Relaxed structures from a DFT study of the aqueous cleavage of the Si-N bond of Si(OH)3-N(SiH3)2 (a cluster model of silicon nitride) by water (helped by NH3); 3 further explicit waters

They can include metastable forms and fragments. Learned potentials proposed many of the starting structures.

The reactants' complex (20 H, 2 N, 7 O and 3 Si atoms, singlet), relaxed in B3LYP-D4 in a continuum of water:
32
pbc="F F F"
O 0.52 0.172 0.535
Si -0.246 -0.85 -0.438
O 0.741 -1.403 -1.639
O -0.866 -2.167 0.334
N -1.669 -0.116 -1.14
Si -1.511 1.164 -2.303
Si -3.258 -0.612 -0.64
O 2.39 1.823 -0.324
N -0.95 2.052 1.599
O 1.848 -0.713 2.634
O 2.845 0.165 -2.431
O 0.601 -3.125 2.427
H -0.332 1.257 1.162
H 1.506 -0.844 -1.923
H -0.341 -2.559 1.076
H -2.148 0.816 -3.601
H -0.071 1.428 -2.533
H -2.148 2.418 -1.82
H -3.582 -2.007 -1.028
H -4.227 0.288 -1.323
H -3.457 -0.475 0.826
H 3.081 1.833 0.355
H 1.682 1.202 0.028
H -0.469 2.488 2.392
H -1.841 1.665 1.927
H -1.146 2.774 0.897
H 1.38 -0.356 1.818
H 2.79 -0.714 2.408
H 3.69 -0.297 -2.325
H 2.809 0.815 -1.682
H 1.229 -3.812 2.156
H 1.152 -2.312 2.573

The products' complex (20 H, 2 N, 7 O and 3 Si atoms, singlet), relaxed in B3LYP-D4 in a continuum of water:
32
pbc="F F F"
O 2.774 2.177 1.433
Si 1.425 1.23 1.244
O 1.771 -0.274 1.894
O 0.938 0.997 -0.247
N -1.548 -0.487 -0.333
Si -1.521 -1.901 0.674
Si -2.448 -0.278 -1.803
O -0.512 2.855 -1.475
N 1.795 -0.951 -1.811
O -2.277 1.618 1.534
O 0.346 2.015 2.204
O 2.494 -2.52 0.475
H 3.594 1.85 1.036
H 2.071 -0.299 2.815
H 1.033 -1.311 -2.392
H -0.529 -2.918 0.234
H -1.186 -1.514 2.066
H -2.87 -2.517 0.642
H -3.166 1.022 -1.817
H -1.564 -0.323 -2.997
H -3.445 -1.373 -1.895
H 0.035 2.168 -0.998
H -1.319 2.933 -0.946
H -0.652 0.045 -0.319
H 2.578 -0.683 -2.414
H 2.1 -1.683 -1.136
H 1.456 -0.109 -1.224
H -2.168 0.904 0.862
H -0.612 1.895 1.988
H -2.632 2.373 1.04
H 1.812 -3.19 0.633
H 2.226 -1.751 1.033

An intermediate (20 H, 2 N, 7 O and 3 Si atoms, singlet), relaxed in B3LYP-D4 in a continuum of water:
32
pbc="F F F"
O -1.452 -0.036 -1.485
Si -0.125 -0.528 -0.369
O -0.647 0.595 0.802
O 0.968 -0.15 -1.605
N -0.725 -2.188 -0.234
Si -0.36 -3.092 1.201
Si -1.622 -2.887 -1.54
O -1.111 2.581 -2.065
N 2.242 1.686 1.242
O 1.25 -0.826 0.716
O 1.225 3.337 -0.829
O 0.094 1.428 3.277
H -2.344 -0.108 -1.117
H -1.426 1.103 0.54
H 0.537 0.091 -2.437
H -0.57 -2.299 2.437
H 1.012 -3.664 1.238
H -1.298 -4.247 1.264
H -1.004 -2.603 -2.859
H -1.622 -4.365 -1.367
H -3.048 -2.465 -1.598
H -1.047 2.676 -3.027
H 1.77 1.909 2.131
H 3.255 1.796 1.342
H 1.882 2.318 0.49
H 1.989 0.688 1.009
H -1.271 1.61 -1.908
H 1.929 -1.377 0.303
H 1.072 4.25 -0.545
H 0.381 3.061 -1.27
H 0.277 0.665 3.845
H -0.212 1.04 2.419

An intermediate (20 H, 2 N, 7 O and 3 Si atoms, singlet), relaxed in B3LYP-D4 in a continuum of water:
32
pbc="F F F"
O -2.147 -0.346 -1.279
Si -0.821 -1.335 -1.573
O 0.201 -1.03 -2.855
O -0.292 -2.252 -0.269
N 0.239 0.209 -0.676
Si -0.376 1.833 -1.15
Si 2.014 0.027 -0.89
O 1.086 -2.033 2.112
N 1.264 2.73 2.224
O -0.218 0.416 2.346
O -1.651 -2.587 -2.405
O -2.797 0.001 1.472
H -2.959 -0.614 -1.733
H 0.075 -1.624 -3.609
H -0.525 -3.189 -0.342
H -0.75 1.831 -2.575
H 0.748 2.786 -0.959
H -1.485 2.223 -0.264
H 2.665 0.673 0.272
H 2.396 -1.395 -0.94
H 2.403 0.741 -2.123
H 0.646 -2.149 1.238
H 2.034 -2.133 1.939
H 1.624 3.045 3.128
H 0.711 3.503 1.845
H 0.031 0.127 0.337
H 0.378 -0.362 2.398
H -1.89 0.17 1.816
H -2.377 -3.013 -1.93
H 2.073 2.621 1.607
H -2.656 -0.114 0.511
H 0.354 1.242 2.326
